Relaxed structures: Fm-3m Cu(100) on Fm-3m NdN(100)

2 cells of Cu(100) on 1 of NdN(100), with [010] along [011]; the film is strained by +1.9% and +1.9% in the plane and −2.8% along its normal. The learned potential PET-MAD placed the film on the substrate, for up to three pairs of terminations. DFT then relaxed up to 6 Å on each side of the interface, with the rest of the substrate held and the rest of the film rigid, and the same atoms of each slab alone.

The interface (14 Cu, 9 N and 9 Nd atoms), relaxed in r2SCAN+rVV10:
32
Lattice="3.6376 0 0 0 3.6376 0 0 0 48" pbc="T T F"
Nd 0.002 0.001 7.265
N 1.816 1.813 7.383
N 3.636 0.002 9.759
Nd 1.82 1.819 9.86
Nd 0 0 12.521
N 1.819 1.819 12.521
N 0 0 15.093
Nd 1.819 1.819 15.093
Nd 0 0 17.666
N 1.819 1.819 17.666
N 0 0 20.238
Nd 1.819 1.819 20.238
Nd 0 0 22.81
N 1.819 1.819 22.81
N 3.633 0.005 25.418
Nd 1.814 1.823 25.388
Nd 3.632 0.005 27.895
N 1.804 1.834 27.893
Cu 1.795 1.843 29.955
Cu 3.6 0.038 30.603
Cu 1.78 0.039 32.104
Cu 3.599 1.858 32.104
Cu 3.598 0.041 33.849
Cu 1.779 1.859 33.841
Cu 1.779 0.041 35.573
Cu 3.598 1.86 35.573
Cu 3.597 0.041 37.275
Cu 1.778 1.86 37.275
Cu 1.776 0.04 39.008
Cu 3.595 1.859 39.008
Cu 3.594 0.039 40.677
Cu 1.776 1.858 40.677

The slab of Fm-3m NdN(100) alone (9 N and 9 Nd atoms), relaxed in r2SCAN+rVV10:
18
Lattice="3.6376 0 0 0 3.6376 0 0 0 34.56" pbc="T T F"
Nd 0.002 0.001 6.877
N 1.816 1.813 6.995
N 3.636 0.002 9.371
Nd 1.82 1.819 9.473
Nd 0 0 12.134
N 1.819 1.819 12.134
N 0 0 14.706
Nd 1.819 1.819 14.706
Nd 0 0 17.278
N 1.819 1.819 17.278
N 0 0 19.85
Nd 1.819 1.819 19.85
Nd 0 0 22.422
N 1.819 1.819 22.422
Nd 1.819 1.818 25.009
N 0.001 0.001 25.068
N 1.817 1.819 27.418
Nd 0.001 0 27.513

The strained slab of Fm-3m Cu(100) alone (14 Cu atoms), relaxed in r2SCAN+rVV10:
14
Lattice="3.6376 0 0 0 3.6376 0 0 0 24" pbc="T T F"
Cu 3.586 0.053 6.896
Cu 1.766 1.873 6.896
Cu 1.767 0.054 8.556
Cu 3.586 1.872 8.556
Cu 3.586 0.054 10.285
Cu 1.767 1.873 10.285
Cu 1.768 0.054 12.001
Cu 3.587 1.873 12.001
Cu 3.586 0.054 13.702
Cu 1.767 1.873 13.702
Cu 1.765 0.053 15.436
Cu 3.584 1.872 15.436
Cu 3.583 0.052 17.105
Cu 1.764 1.871 17.105
